Relaxed structures: R-3m MoB2(10-14) on P63mc ZnS(10-10)

4 cells of MoB2(10-14) on 2 of ZnS(10-10), with [20-2-1] along [1-210]; the film is strained by +3.2% and −2.5% in the plane and +0.1% along its normal. The learned potential PET-MAD placed the film on the substrate, for up to three pairs of terminations. DFT then relaxed up to 6 Å on each side of the interface, with the rest of the substrate held and the rest of the film rigid, and the same atoms of each slab alone.

The strained slab of R-3m MoB2(10-14) alone (80 B and 40 Mo atoms), relaxed in r2SCAN+rVV10:
120
Lattice="7.5918 0 0 0 12.425 0 0 0 24" pbc="T T F"
B 4.977 0.358 6.892
B 4.977 3.464 6.892
B 4.977 6.571 6.892
B 4.977 9.677 6.892
Mo 6.685 1.911 7.004
Mo 6.685 5.018 7.004
Mo 6.685 8.124 7.004
Mo 6.685 11.23 7.004
B 0.76 0.358 7.087
B 0.76 3.464 7.087
B 0.76 6.571 7.087
B 0.76 9.677 7.087
B 4.457 1.911 7.353
B 4.457 5.018 7.354
B 4.457 8.124 7.354
B 4.457 11.23 7.354
B 1.15 1.911 7.764
B 1.15 5.018 7.764
B 1.15 8.124 7.764
B 1.15 11.23 7.764
Mo 2.883 0.358 7.891
Mo 2.883 3.464 7.891
Mo 2.883 6.57 7.891
Mo 2.883 9.677 7.891
B 7.363 1.911 9.145
B 7.363 5.018 9.145
B 7.363 8.124 9.145
B 7.363 11.23 9.145
Mo 5.623 0.358 9.195
B 3.881 1.911 9.229
Mo 5.623 3.464 9.195
B 3.881 5.017 9.229
Mo 5.623 6.57 9.195
B 3.881 8.123 9.229
Mo 5.623 9.677 9.195
B 3.881 11.23 9.229
B 3.506 0.358 10.028
B 3.506 3.464 10.028
B 3.506 6.57 10.028
B 3.506 9.676 10.028
B 7.568 0.359 10.192
Mo 1.745 1.911 10.168
B 7.568 3.465 10.192
Mo 1.745 5.017 10.168
B 7.568 6.571 10.192
Mo 1.745 8.123 10.168
B 7.568 9.677 10.192
Mo 1.745 11.229 10.168
B 6.246 0.36 11.463
Mo 4.49 1.911 11.505
B 6.246 3.466 11.463
Mo 4.49 5.017 11.505
B 6.246 6.573 11.463
Mo 4.49 8.123 11.505
B 6.246 9.679 11.463
Mo 4.49 11.23 11.505
B 2.733 0.356 11.602
B 2.733 3.462 11.602
B 2.733 6.569 11.602
B 2.733 9.675 11.602
B 2.374 1.908 12.4
B 2.374 5.014 12.4
B 2.374 8.12 12.4
B 2.374 11.227 12.4
Mo 0.606 0.36 12.471
B 6.435 1.917 12.528
Mo 0.606 3.466 12.471
B 6.435 5.023 12.528
Mo 0.606 6.572 12.471
B 6.435 8.129 12.528
Mo 0.606 9.678 12.471
B 6.435 11.235 12.528
Mo 3.339 0.353 13.837
B 5.096 1.908 13.786
Mo 3.339 3.459 13.837
B 5.096 5.014 13.786
Mo 3.339 6.565 13.837
B 5.096 8.12 13.786
Mo 3.339 9.671 13.837
B 5.096 11.226 13.786
B 1.565 1.909 13.947
B 1.565 5.015 13.947
B 1.565 8.121 13.947
B 1.565 11.227 13.947
B 1.221 0.355 14.75
B 1.221 3.461 14.75
B 1.221 6.567 14.75
B 1.221 9.674 14.75
B 5.317 0.355 14.841
Mo 7.05 1.909 14.801
B 5.317 3.461 14.841
Mo 7.05 5.015 14.801
B 5.317 6.567 14.841
Mo 7.05 8.121 14.801
B 5.317 9.674 14.841
Mo 7.05 11.227 14.801
Mo 2.224 1.906 16.102
Mo 2.224 5.012 16.102
Mo 2.224 8.118 16.102
Mo 2.224 11.224 16.102
B 3.93 0.354 16.242
B 3.93 3.46 16.242
B 3.93 6.566 16.242
B 3.93 9.672 16.242
B 0.601 0.352 16.523
B 0.601 3.458 16.523
B 0.601 6.564 16.523
B 0.601 9.671 16.523
B 4.339 1.907 16.896
B 4.339 5.013 16.896
B 4.339 8.119 16.896
B 4.339 11.226 16.896
Mo 6.015 0.353 17.001
Mo 6.015 3.46 17.001
Mo 6.015 6.566 17.001
Mo 6.015 9.672 17.001
B 0.105 1.905 17.065
B 0.105 5.011 17.065
B 0.105 8.118 17.065
B 0.105 11.224 17.065
